Relaxed surfaces of Ca8Te9Sn2 (R-3m)

Miller indices refer to the conventional cell with roughly a = 4.5 Å, c = 105.7 Å. A slab's termination, or an adsorbate's site, needn't be the most stable one. Unless it was free, the lattice is the bulk crystal's, which may come from another functional.

A (0001) slab (8 Ca, 2 Sn and 9 Te atoms), relaxed in r2SCAN with the first 13 atoms held:
19
Lattice="4.5522 0 0 -2.2761 3.9423 0 0 0 48.363" pbc="T T F"
Te 0 0 13.208
Ca 0 2.628 15.037
Te 2.276 1.314 16.865
Ca 0 0 18.694
Te 0 2.628 20.523
Ca 2.276 1.314 22.352
Te 0 0 24.182
Ca 0 2.628 26.011
Te 2.276 1.314 27.84
Ca 0 0 29.669
Te 0 2.628 31.498
Ca 2.276 1.314 33.326
Te 0 0 35.155
Sn 0 0 8.058
Te 0 2.628 9.544
Ca 2.276 1.314 11.407
Ca 0 2.628 36.956
Te 2.276 1.314 38.819
Sn 0 0 40.305
